Relaxed structures from a DFT study of one Ag atom on free-standing monolayer h-BN with a four-atom hole (one N and its three neighbours) whose 6 rim atoms are replaced by O

They can include metastable forms and reference structures, such as a clean host or a free molecule. Learned potentials proposed many of the starting structures, and made any amorphous part.

A slab (AgB33N29O6, net moment 1 μB), relaxed in r2SCAN+rVV10:
69
Lattice="14.9964 0 0 -7.4982 12.9873 0 0 0 14" pbc="T T F"
N 7.497 0.002 6.234
B 3.713 0.67 6.204
B 6.242 0.72 6.226
B 8.752 0.72 6.226
B 11.281 0.67 6.203
N 3.683 2.127 6.205
N 11.311 2.127 6.204
N 6.232 2.162 6.218
N 8.762 2.162 6.218
O -1.2 2.257 6.181
O 1.198 2.256 6.181
B -0.001 2.931 6.199
B 2.436 2.881 6.205
B 4.96 2.864 6.215
B 7.497 2.883 6.218
B 10.034 2.864 6.215
B 12.558 2.881 6.204
N -2.492 4.328 6.222
N 2.49 4.328 6.222
N 4.988 4.317 6.217
N 7.497 4.329 6.215
N 10.006 4.317 6.217
N -0.001 4.362 6.225
B 3.744 5.046 6.226
B 11.25 5.046 6.226
B -1.253 5.066 6.234
B 1.251 5.066 6.234
B 6.245 5.052 6.217
B 8.749 5.052 6.217
N -1.252 6.502 6.248
N 1.25 6.502 6.248
N 3.75 6.492 6.232
N 6.253 6.508 6.216
N 8.741 6.508 6.216
N 11.244 6.492 6.233
B -2.502 7.214 6.244
B 2.5 7.214 6.243
B 4.999 7.22 6.223
B 9.995 7.22 6.224
B 7.497 7.259 6.212
N -4.997 8.666 6.22
N -2.494 8.653 6.247
N 2.492 8.653 6.245
N 4.995 8.666 6.218
N 7.497 8.733 6.201
B -3.738 9.369 6.232
B 3.735 9.369 6.23
B 6.22 9.435 6.201
B 8.774 9.435 6.201
O -6.145 10.82 6.177
N -3.722 10.806 6.222
N -1.243 10.82 6.247
N 1.241 10.82 6.246
N 3.719 10.806 6.221
O 6.142 10.82 6.176
B -4.961 11.521 6.196
B -2.486 11.538 6.232
B -0.001 11.546 6.244
B 2.483 11.538 6.231
B 4.958 11.521 6.195
O -4.945 12.897 6.179
O 4.943 12.897 6.178
N -2.506 12.981 6.222
N 2.504 12.981 6.221
B -0.001 7.219 6.253
N -0.001 8.658 6.257
B -1.248 9.378 6.252
B 1.245 9.378 6.251
Ag -0.002 0.003 7.824

A slab (B33N29O6), relaxed in r2SCAN+rVV10:
68
Lattice="14.9964 0 0 -7.4982 12.9873 0 0 0 14" pbc="T T F"
B 3.712 0.63 7.022
B 11.283 0.63 7.022
B 6.242 0.681 7.013
B 8.752 0.681 7.013
N 3.683 2.088 7.026
N 6.232 2.123 7.025
N 8.762 2.123 7.025
N 11.311 2.088 7.026
O -1.202 2.218 7.028
O 1.2 2.218 7.028
B 2.434 2.842 7.023
B 4.959 2.825 7.026
B 7.497 2.844 7.027
B 10.035 2.825 7.026
B 12.56 2.842 7.023
B -0.001 2.887 7.02
N -0.001 4.322 7.002
N 2.49 4.29 7.011
N 4.988 4.279 7.025
N 7.497 4.29 7.031
N 10.006 4.279 7.025
N 12.504 4.29 7.011
B -1.253 5.027 6.997
B 1.25 5.027 6.997
B 3.744 5.008 7.013
B 6.245 5.013 7.027
B 8.749 5.013 7.027
B 11.25 5.008 7.013
N -1.252 6.463 6.982
N 1.25 6.463 6.982
N 3.75 6.454 7.004
N 6.253 6.469 7.025
N 8.741 6.469 7.025
N 11.244 6.454 7.004
B -2.502 7.176 6.988
B -0.001 7.18 6.976
B 2.499 7.176 6.988
B 4.999 7.182 7.013
B 7.497 7.221 7.026
B 9.995 7.182 7.013
N -2.494 8.614 6.982
N -0.001 8.619 6.969
N 2.492 8.614 6.982
N 4.994 8.627 7.011
N 10 8.627 7.011
N 7.497 8.694 7.026
B -3.738 9.332 6.997
B -1.248 9.339 6.975
B 1.245 9.339 6.975
B 3.736 9.332 6.997
B 6.22 9.399 7.022
B 8.774 9.399 7.022
O -6.145 10.78 7.028
N -3.723 10.768 7.001
N -1.243 10.781 6.982
N 1.241 10.781 6.982
N 3.721 10.768 7.001
O 6.143 10.78 7.027
B -4.966 11.486 7.019
B -2.487 11.499 6.997
B -0.001 11.507 6.988
B 2.484 11.499 6.997
B 4.964 11.486 7.019
O -4.944 12.86 7.028
N -2.505 12.942 7.011
N 2.503 12.942 7.011
O 4.942 12.86 7.027
N -0.001 12.95 7.004
